Relaxed surfaces of MgH2 (P-3m1)

Miller indices refer to the conventional cell with roughly a = 3.0 Å, c = 4.0 Å. A slab's termination, or an adsorbate's site, needn't be the most stable one. Unless it was free, the lattice is the bulk crystal's, which may come from another functional.

A (0001) slab (8 H and 4 Mg atoms), relaxed in r2SCAN+rVV10:
12
Lattice="2.9996 0 0 -1.4998 2.5977 0 0 0 29.3798" pbc="T T F"
H 1.5 0.866 7.146
Mg 0 0 8.069
H 0 1.732 8.991
H 1.5 0.866 11.566
Mg 0 0 12.488
H 0 1.732 13.411
H 1.5 0.866 15.969
Mg 0 0 16.892
H 0 1.732 17.814
H 1.5 0.866 20.389
Mg 0 0 21.311
H 0 1.732 22.234
